Relaxed structures: Ta4Pd3Au

Biaxial strain was applied to Ta4Pd3Au in the (100) plane. Positive strain is tensile. Indices refer to the conventional cell of the ordered crystal (Pm). The atoms and the rest of the lattice relaxed, so that the only stress is the imposed one.

Ta4Pd3Au (Pm), -0.5% biaxial strain in the (100) plane, relaxed in r2SCAN:
{"group": "Pm", "cell": {"a": 5.367, "b": 4.578, "c": 5.444, "beta": 92.4}, "sites": [["Au", "1b", 0.6764, 0.5, 0.9308], ["Pd", "1a", 0.0426, 0, 0.5704], ["Pd", "1a", 0.6248, 0, 0.2172], ["Pd", "1b", 0.1715, 0.5, 0.8404], ["Ta", "1a", 0.1062, 0, 0.0722], ["Ta", "1a", 0.5253, 0, 0.703], ["Ta", "1b", 0.3535, 0.5, 0.3764], ["Ta", "1b", 0.8561, 0.5, 0.4096]]}

Ta4Pd3Au (Pm), -0.5% biaxial strain in the (100) plane, relaxed in PBEsol:
{"group": "Pm", "cell": {"a": 5.33, "b": 4.539, "c": 5.43, "beta": 92.18}, "sites": [["Au", "1b", 0.6826, 0.5, 0.935], ["Pd", "1a", 0.0446, 0, 0.5683], ["Pd", "1a", 0.6206, 0, 0.2183], ["Pd", "1b", 0.1774, 0.5, 0.8366], ["Ta", "1a", 0.1014, 0, 0.0694], ["Ta", "1a", 0.5264, 0, 0.7059], ["Ta", "1b", 0.351, 0.5, 0.3721], ["Ta", "1b", 0.8523, 0.5, 0.4143]]}

Ta4Pd3Au (Pm), -0.5% biaxial strain in the (100) plane, relaxed in HSE06:
{"group": "Pm", "cell": {"a": 5.354, "b": 4.58, "c": 5.439, "beta": 93.08}, "sites": [["Au", "1b", 0.6749, 0.5, 0.931], ["Pd", "1a", 0.0438, 0, 0.5692], ["Pd", "1a", 0.6248, 0, 0.2162], ["Pd", "1b", 0.1697, 0.5, 0.8429], ["Ta", "1a", 0.1043, 0, 0.0714], ["Ta", "1a", 0.5268, 0, 0.7003], ["Ta", "1b", 0.3548, 0.5, 0.3796], ["Ta", "1b", 0.8573, 0.5, 0.4094]]}

Ta4Pd3Au (Pm), +0.5% biaxial strain in the (100) plane, relaxed in r2SCAN:
{"group": "Pm", "cell": {"a": 5.309, "b": 4.624, "c": 5.499, "beta": 91.9}, "sites": [["Au", "1b", 0.6726, 0.5, 0.9366], ["Pd", "1a", 0.0464, 0, 0.5654], ["Pd", "1a", 0.6226, 0, 0.2204], ["Pd", "1b", 0.1685, 0.5, 0.8367], ["Ta", "1a", 0.1062, 0, 0.0657], ["Ta", "1a", 0.5313, 0, 0.7086], ["Ta", "1b", 0.3533, 0.5, 0.3763], ["Ta", "1b", 0.8555, 0.5, 0.4101]]}

Ta4Pd3Au (Pm), +0.5% biaxial strain in the (100) plane, relaxed in PBEsol:
{"group": "Pm", "cell": {"a": 5.273, "b": 4.585, "c": 5.485, "beta": 91.85}, "sites": [["Au", "1b", 0.6799, 0.5, 0.9406], ["Pd", "1a", 0.0484, 0, 0.5638], ["Pd", "1a", 0.6186, 0, 0.2212], ["Pd", "1b", 0.1755, 0.5, 0.8329], ["Ta", "1a", 0.1009, 0, 0.0636], ["Ta", "1a", 0.5326, 0, 0.7105], ["Ta", "1b", 0.3498, 0.5, 0.3713], ["Ta", "1b", 0.8507, 0.5, 0.4159]]}

Ta4Pd3Au (Pm), +0.5% biaxial strain in the (100) plane, relaxed in HSE06:
{"group": "Pm", "cell": {"a": 5.299, "b": 4.626, "c": 5.494, "beta": 92.47}, "sites": [["Au", "1b", 0.6696, 0.5, 0.9365], ["Pd", "1a", 0.0468, 0, 0.5649], ["Pd", "1a", 0.6237, 0, 0.2193], ["Pd", "1b", 0.1651, 0.5, 0.8393], ["Ta", "1a", 0.1064, 0, 0.0658], ["Ta", "1a", 0.5325, 0, 0.7053], ["Ta", "1b", 0.3551, 0.5, 0.38], ["Ta", "1b", 0.8572, 0.5, 0.4089]]}

Ta4Pd3Au (Pm), +1% biaxial strain in the (100) plane, relaxed in r2SCAN:
{"group": "Pm", "cell": {"a": 5.282, "b": 4.647, "c": 5.526, "beta": 91.62}, "sites": [["Au", "1b", 0.6709, 0.5, 0.9394], ["Pd", "1a", 0.0483, 0, 0.5634], ["Pd", "1a", 0.6216, 0, 0.2219], ["Pd", "1b", 0.1672, 0.5, 0.8345], ["Ta", "1a", 0.1063, 0, 0.0629], ["Ta", "1a", 0.5343, 0, 0.7113], ["Ta", "1b", 0.3529, 0.5, 0.3759], ["Ta", "1b", 0.8549, 0.5, 0.4105]]}

Ta4Pd3Au (Pm), +1% biaxial strain in the (100) plane, relaxed in PBEsol:
{"group": "Pm", "cell": {"a": 5.245, "b": 4.608, "c": 5.512, "beta": 91.62}, "sites": [["Au", "1b", 0.6788, 0.5, 0.9435], ["Pd", "1a", 0.0506, 0, 0.5616], ["Pd", "1a", 0.6174, 0, 0.2227], ["Pd", "1b", 0.1748, 0.5, 0.8307], ["Ta", "1a", 0.1003, 0, 0.0608], ["Ta", "1a", 0.5358, 0, 0.7131], ["Ta", "1b", 0.349, 0.5, 0.3706], ["Ta", "1b", 0.8497, 0.5, 0.4169]]}

Ta4Pd3Au (Pm), +1% biaxial strain in the (100) plane, relaxed in HSE06:
{"group": "Pm", "cell": {"a": 5.264, "b": 4.649, "c": 5.521, "beta": 91.58}, "sites": [["Au", "1b", 0.6651, 0.5, 0.9405], ["Pd", "1a", 0.0495, 0, 0.5615], ["Pd", "1a", 0.6236, 0, 0.2221], ["Pd", "1b", 0.1618, 0.5, 0.8358], ["Ta", "1a", 0.1086, 0, 0.061], ["Ta", "1a", 0.5361, 0, 0.7111], ["Ta", "1b", 0.3549, 0.5, 0.3795], ["Ta", "1b", 0.8567, 0.5, 0.4084]]}

Ta4Pd3Au (Pm), +1% biaxial strain in the (100) plane, other dimensions held, relaxed in r2SCAN:
{"group": "Pm", "cell": {"a": 5.338, "b": 4.647, "c": 5.526, "beta": 92.16}, "sites": [["Au", "1b", 0.6714, 0.5, 0.9365], ["Pd", "1a", 0.0469, 0, 0.5652], ["Pd", "1a", 0.6235, 0, 0.2205], ["Pd", "1b", 0.1671, 0.5, 0.8369], ["Ta", "1a", 0.107, 0, 0.0659], ["Ta", "1a", 0.5312, 0, 0.7078], ["Ta", "1b", 0.3535, 0.5, 0.3774], ["Ta", "1b", 0.8559, 0.5, 0.4097]]}

Ta4Pd3Au (Pm), +1% biaxial strain in the (100) plane, other dimensions held, relaxed in PBEsol:
{"group": "Pm", "cell": {"a": 5.301, "b": 4.608, "c": 5.512, "beta": 92.08}, "sites": [["Au", "1b", 0.6786, 0.5, 0.9405], ["Pd", "1a", 0.0485, 0, 0.5636], ["Pd", "1a", 0.6196, 0, 0.2214], ["Pd", "1b", 0.1741, 0.5, 0.8331], ["Ta", "1a", 0.1017, 0, 0.0637], ["Ta", "1a", 0.5323, 0, 0.7099], ["Ta", "1b", 0.3503, 0.5, 0.3726], ["Ta", "1b", 0.8514, 0.5, 0.4152]]}

Ta4Pd3Au (Pm), +1% biaxial strain in the (100) plane, other dimensions held, relaxed in HSE06:
{"group": "Pm", "cell": {"a": 5.326, "b": 4.649, "c": 5.521, "beta": 92.88}, "sites": [["Au", "1b", 0.6689, 0.5, 0.9362], ["Pd", "1a", 0.0472, 0, 0.5648], ["Pd", "1a", 0.6242, 0, 0.219], ["Pd", "1b", 0.1641, 0.5, 0.8399], ["Ta", "1a", 0.1068, 0, 0.0665], ["Ta", "1a", 0.5326, 0, 0.7036], ["Ta", "1b", 0.3552, 0.5, 0.3812], ["Ta", "1b", 0.8575, 0.5, 0.4087]]}
